Relaxed structures: CaZrTeO6

In CaZrTeO6, one O atom in 18 was replaced by H, N or S. All runs used one cell of 27 atoms, in which the atoms and the lattice relaxed.

CaZrTeO6 (P312), relaxed in HSE06:
{"group": "P312", "cell": {"a": 5.357, "c": 4.975}, "sites": [["Ca", "1a", 0, 0, 0], ["O", "6l", 0.3802, 0.0242, 0.7144], ["Te", "1f", "2/3", "1/3", 0.5], ["Zr", "1d", "1/3", "2/3", 0.5]]}

CaZrTeO6 (P312), relaxed in r2SCAN+D3(BJ)-ATM:
{"group": "P312", "cell": {"a": 5.364, "c": 4.901}, "sites": [["Ca", "1a", 0, 0, 0], ["O", "6l", 0.3788, 0.024, 0.7187], ["Te", "1f", "2/3", "1/3", 0.5], ["Zr", "1d", "1/3", "2/3", 0.5]]}

H substituting for O in CaZrTeO6 (P312), 1 in 18, spin-polarized, relaxed in HSE06:
27
Lattice="5.3701 -0.026 4.9233 -2.7795 4.6736 5.0007 -2.7253 -4.6307 4.9907" pbc="T T T"
O -0.892 -1.719 3.546
H 2.09 -0.115 3.601
O -1.115 1.665 3.594
Ca -0.236 -0.072 5.053
O 3.371 0.118 6.349
O 1.035 1.554 6.344
O -1.738 -2.903 6.383
O 0.836 -1.754 6.373
O -2.102 0.173 6.419
O -1.902 2.957 6.429
Zr -0.017 3.006 7.287
Zr 2.65 -1.574 7.405
Te 2.664 1.526 7.441
Te -0.058 -3.068 7.467
Zr -2.757 -1.506 7.518
Te -2.791 1.61 7.506
O 1.646 -2.963 8.527
O 1.969 0.088 8.503
O -1.157 1.697 8.508
O 1.709 2.837 8.477
O -1.012 -1.644 8.577
O -3.513 0.188 8.558
Ca 2.642 -4.614 9.902
Ca -0.055 0.037 9.934
O 0.992 1.697 11.345
O 0.767 -1.741 11.386
O -2.134 0.084 11.377

H substituting for O in CaZrTeO6 (P312), 1 in 18, spin-polarized, relaxed in PBEsol:
27
Lattice="5.3835 -0.0289 4.8722 -2.7945 4.6723 4.9551 -2.7324 -4.6219 4.9423" pbc="T T T"
O -0.91 -1.7 3.54
H 2.119 -0.069 3.533
O -1.115 1.672 3.604
Ca -0.262 -0.072 5.013
O -1.775 -2.908 6.302
O 0.848 -1.723 6.276
O 3.391 0.11 6.266
O 1.023 1.531 6.252
O -2.103 0.17 6.357
O -1.917 2.989 6.362
Zr -0.014 2.992 7.172
Zr 2.646 -1.58 7.316
Te -0.06 -3.076 7.382
Te 2.669 1.524 7.377
Zr -2.763 -1.506 7.458
Te -2.805 1.619 7.456
O 1.968 0.07 8.448
O 1.682 2.844 8.414
O 1.652 -2.969 8.457
O -1.025 -1.66 8.528
O -3.533 0.182 8.514
O -1.145 1.717 8.453
Ca 2.638 -4.612 9.798
Ca -0.053 0.038 9.835
O -2.117 0.072 11.224
O 0.982 1.692 11.218
O 0.767 -1.716 11.267

H substituting for O in CaZrTeO6 (P312), 1 in 18, spin-polarized, relaxed in r2SCAN:
27
Lattice="5.3914 -0.0268 4.8892 -2.7771 4.6886 4.9507 -2.721 -4.6439 4.9403" pbc="T T T"
O -0.891 -1.721 3.53
H 2.092 -0.137 3.59
O -1.109 1.673 3.578
Ca -0.205 -0.068 4.998
O -1.729 -2.92 6.304
O 0.85 -1.756 6.306
O 3.4 0.118 6.287
O -2.087 0.178 6.339
O 1.051 1.551 6.275
O -1.896 2.977 6.356
Zr -0.004 3.016 7.209
Zr 2.667 -1.578 7.345
Te -0.047 -3.081 7.404
Zr -2.747 -1.507 7.436
Te 2.685 1.532 7.383
Te -2.784 1.616 7.436
O 1.981 0.089 8.449
O -1.142 1.7 8.442
O 1.722 2.851 8.42
O 1.664 -2.976 8.472
O -1.003 -1.641 8.511
O -3.514 0.187 8.488
Ca 2.664 -4.638 9.814
Ca -0.037 0.046 9.846
O 1.015 1.702 11.231
O 0.789 -1.739 11.27
O -2.1 0.088 11.254

H substituting for O in CaZrTeO6 (P312), 1 in 18, spin-polarized, relaxed in r2SCAN+D3(BJ)-ATM:
27
Lattice="5.388 -0.0269 4.8575 -2.7676 4.6829 4.9099 -2.7115 -4.6385 4.8999" pbc="T T T"
O -0.888 -1.72 3.509
H 2.085 -0.143 3.575
O -1.102 1.672 3.555
Ca -0.185 -0.067 4.953
O -1.72 -2.92 6.247
O 3.403 0.117 6.236
O 1.058 1.547 6.221
O 0.856 -1.756 6.253
O -2.072 0.18 6.279
O -1.886 2.978 6.302
Zr 0.004 3.012 7.153
Zr 2.668 -1.577 7.294
Te 2.689 1.53 7.332
Te -0.042 -3.078 7.351
Zr -2.735 -1.504 7.368
Te -2.772 1.614 7.376
O 1.666 -2.973 8.419
O -0.994 -1.636 8.448
O 1.983 0.089 8.395
O -3.502 0.185 8.425
O -1.133 1.696 8.384
O 1.726 2.848 8.367
Ca 2.667 -4.637 9.742
Ca -0.029 0.049 9.773
O 1.026 1.699 11.139
O 0.799 -1.735 11.177
O -2.081 0.088 11.162

N substituting for O in CaZrTeO6 (P312), 1 in 18, spin-polarized, relaxed in HSE06:
27
Lattice="5.3532 -0.0124 4.957 -2.7317 4.663 5.0054 -2.6988 -4.6311 4.9931" pbc="T T T"
O -0.909 -1.772 3.574
N 1.913 0.094 3.623
O -1.103 1.677 3.589
Ca -0.105 -0.032 5.028
O -1.646 -2.983 6.434
O 0.865 -1.779 6.398
O -2.064 0.144 6.417
O 3.379 0.113 6.394
O 1.068 1.622 6.388
O -1.864 2.925 6.441
Zr 2.659 -1.55 7.449
Zr -0.019 3.065 7.394
Te -0.028 -3.083 7.485
Zr -2.707 -1.523 7.515
Te 2.667 1.548 7.465
Te -2.743 1.574 7.509
O 1.586 -2.988 8.541
O -0.887 -1.67 8.509
O 1.966 0.109 8.528
O -1.119 1.657 8.522
O 1.751 2.873 8.517
O -3.444 0.136 8.572
Ca -5.427 0.038 9.99
Ca -0.028 0.032 9.963
O 0.845 -1.754 11.392
O -2.06 0.135 11.389
O 1.017 1.679 11.394

N substituting for O in CaZrTeO6 (P312), 1 in 18, spin-polarized, relaxed in PBEsol:
27
Lattice="5.3628 -0.0155 4.8965 -2.7404 4.6696 4.9456 -2.7025 -4.6351 4.9337" pbc="T T T"
O -0.923 -1.76 3.559
N 1.928 0.068 3.6
O -1.092 1.679 3.572
Ca -0.1 -0.031 4.962
O -1.666 -2.997 6.34
O 0.864 -1.772 6.302
O -2.061 0.139 6.32
O 3.388 0.103 6.284
O 1.057 1.62 6.285
O -1.875 2.954 6.349
Zr -0.022 3.071 7.292
Te -0.027 -3.096 7.403
Zr 2.659 -1.554 7.351
Zr -2.708 -1.524 7.426
Te -2.754 1.578 7.428
Te 2.67 1.551 7.376
O -0.897 -1.665 8.435
O 1.962 0.096 8.447
O -1.11 1.662 8.442
O 1.745 2.888 8.437
O 1.609 -2.991 8.464
O -3.464 0.125 8.497
Ca 2.654 -4.644 9.816
Ca -0.028 0.033 9.843
O 0.854 -1.742 11.231
O -2.049 0.126 11.22
O 1.004 1.678 11.234

N substituting for O in CaZrTeO6 (P312), 1 in 18, spin-polarized, relaxed in r2SCAN:
27
Lattice="5.3677 -0.013 4.9137 -2.7416 4.6759 4.9638 -2.7073 -4.6426 4.9511" pbc="T T T"
O -0.914 -1.771 3.56
N 1.925 0.086 3.608
O -1.103 1.679 3.576
Ca -0.109 -0.031 4.985
O 0.861 -1.78 6.329
O -2.069 0.145 6.35
O 3.392 0.115 6.321
O 1.067 1.623 6.318
O -1.657 -2.999 6.368
O -1.878 2.943 6.377
Zr -0.022 3.075 7.325
Te -0.028 -3.094 7.424
Zr 2.663 -1.553 7.38
Te 2.673 1.554 7.402
Zr -2.714 -1.527 7.453
Te -2.755 1.579 7.451
O 1.596 -2.997 8.483
O -0.89 -1.671 8.452
O -3.463 0.135 8.516
O 1.966 0.108 8.469
O -1.121 1.657 8.464
O 1.755 2.886 8.459
Ca 2.659 -4.65 9.853
Ca -0.029 0.034 9.88
O 0.844 -1.752 11.28
O -2.059 0.135 11.272
O 1.014 1.681 11.283

N substituting for O in CaZrTeO6 (P312), 1 in 18, spin-polarized, relaxed in r2SCAN+D3(BJ)-ATM:
27
Lattice="5.3603 -0.0123 4.8776 -2.7376 4.6698 4.9278 -2.7036 -4.6358 4.9143" pbc="T T T"
O -0.913 -1.768 3.541
N 1.925 0.084 3.59
O -1.101 1.676 3.557
Ca -0.109 -0.03 4.949
O -1.655 -2.998 6.317
O 0.86 -1.776 6.275
O -2.067 0.146 6.297
O 3.388 0.116 6.266
O 1.065 1.621 6.264
O -1.877 2.941 6.325
Zr 2.659 -1.55 7.323
Te 2.669 1.553 7.348
Zr -0.022 3.072 7.269
Te -0.027 -3.09 7.37
Zr -2.71 -1.525 7.398
Te -2.751 1.577 7.398
O 1.595 -2.992 8.427
O -0.887 -1.668 8.396
O 1.961 0.109 8.412
O -1.118 1.655 8.408
O 1.752 2.884 8.404
O -3.46 0.135 8.461
Ca -0.028 0.035 9.808
O 0.843 -1.747 11.191
O -2.053 0.137 11.183
O 1.013 1.679 11.193
Ca -0.083 0.027 14.708

S substituting for O in CaZrTeO6 (P312), 1 in 18, relaxed in HSE06:
27
Lattice="5.2333 0.0457 4.9292 -2.8871 4.7428 5.2671 -2.8575 -4.6004 5.1485" pbc="T T T"
O -1.005 -1.794 3.61
O -1.174 1.77 3.801
S 1.908 0.004 4.019
Ca -0.631 -0.08 5.201
O 0.605 -1.673 6.493
O -1.886 -2.812 6.641
O 3.321 0.261 6.59
O 0.868 1.659 6.551
O -2.413 0.206 6.666
O -2.128 2.974 6.657
Zr 2.47 -1.453 7.392
Zr -0.227 3.109 7.485
Te -0.237 -2.964 7.639
Te 2.49 1.65 7.614
Te -2.985 1.661 7.797
Zr -2.945 -1.441 7.867
O 1.439 -2.823 8.599
O -1.048 -1.541 8.707
O 1.868 0.157 8.668
O -1.304 1.703 8.707
O 1.545 2.931 8.661
O -3.666 0.233 8.89
Ca 2.321 -4.494 10.054
Ca -0.069 0.132 10.11
O 0.646 1.834 11.645
O 0.494 -1.616 11.686
O -2.53 0.298 11.811

S substituting for O in CaZrTeO6 (P312), 1 in 18, relaxed in PBEsol:
27
Lattice="5.2478 0.0475 4.877 -2.8834 4.7591 5.2006 -2.8432 -4.5934 5.0687" pbc="T T T"
O -1.024 -1.781 3.587
O -1.163 1.788 3.797
S 1.918 -0.044 3.988
Ca -0.631 -0.079 5.129
O 0.621 -1.651 6.38
O 0.878 1.653 6.437
O -1.884 -2.805 6.533
O 3.38 0.275 6.501
O -2.123 3.012 6.548
O -2.399 0.216 6.563
Zr 2.485 -1.437 7.264
Zr -0.213 3.119 7.349
Te -0.216 -2.965 7.544
Te 2.508 1.665 7.531
Te -2.979 1.683 7.706
Zr -2.923 -1.425 7.771
O 1.478 -2.808 8.506
O -1.035 -1.524 8.625
O 1.882 0.147 8.58
O -1.275 1.725 8.614
O 1.536 2.955 8.576
O -3.671 0.24 8.808
Ca 2.368 -4.47 9.919
Ca -0.05 0.15 9.983
O 0.537 -1.579 11.516
O 0.658 1.85 11.476
O -2.483 0.316 11.616

S substituting for O in CaZrTeO6 (P312), 1 in 18, relaxed in r2SCAN:
27
Lattice="5.2514 0.0475 4.8978 -2.8801 4.7615 5.2171 -2.8493 -4.6124 5.0949" pbc="T T T"
O -1.009 -1.797 3.595
O -1.168 1.786 3.797
S 1.915 -0.012 3.995
Ca -0.625 -0.079 5.153
O 0.623 -1.67 6.413
O 3.375 0.275 6.543
O 0.886 1.653 6.481
O -1.872 -2.825 6.561
O -2.401 0.211 6.595
O -2.121 2.993 6.581
Zr 2.49 -1.444 7.315
Zr -0.211 3.122 7.396
Te -0.213 -2.975 7.565
Te 2.511 1.661 7.564
Te -2.977 1.671 7.731
Zr -2.929 -1.442 7.795
O 1.466 -2.827 8.534
O -1.029 -1.542 8.64
O 1.881 0.158 8.614
O -1.287 1.709 8.64
O 1.555 2.951 8.604
O -3.67 0.235 8.827
Ca 2.358 -4.5 9.962
Ca -0.074 0.14 10.038
O 0.67 1.844 11.533
O 0.522 -1.61 11.574
O -2.476 0.306 11.673

S substituting for O in CaZrTeO6 (P312), 1 in 18, relaxed in r2SCAN+D3(BJ)-ATM:
27
Lattice="5.2489 0.046 4.8658 -2.8657 4.7545 5.1676 -2.8343 -4.6073 5.0484" pbc="T T T"
O -1.006 -1.795 3.574
O -1.163 1.791 3.778
S 1.919 -0.02 3.968
Ca -0.608 -0.075 5.109
O 0.637 -1.671 6.35
O 0.899 1.642 6.419
O -1.852 -2.831 6.495
O -2.382 0.211 6.532
O 3.395 0.278 6.497
O -2.107 2.989 6.514
Zr 2.497 -1.438 7.255
Zr -0.199 3.115 7.319
Te -0.195 -2.976 7.5
Te 2.518 1.658 7.511
Zr -2.909 -1.443 7.721
Te -2.961 1.668 7.665
O 1.477 -2.823 8.472
O 1.559 2.949 8.541
O -1.015 -1.546 8.572
O 1.882 0.157 8.554
O -1.272 1.706 8.571
O -3.654 0.232 8.757
Ca 2.376 -4.498 9.878
Ca -0.084 0.141 9.965
O 0.688 1.838 11.432
O 0.541 -1.61 11.472
O -2.43 0.302 11.556
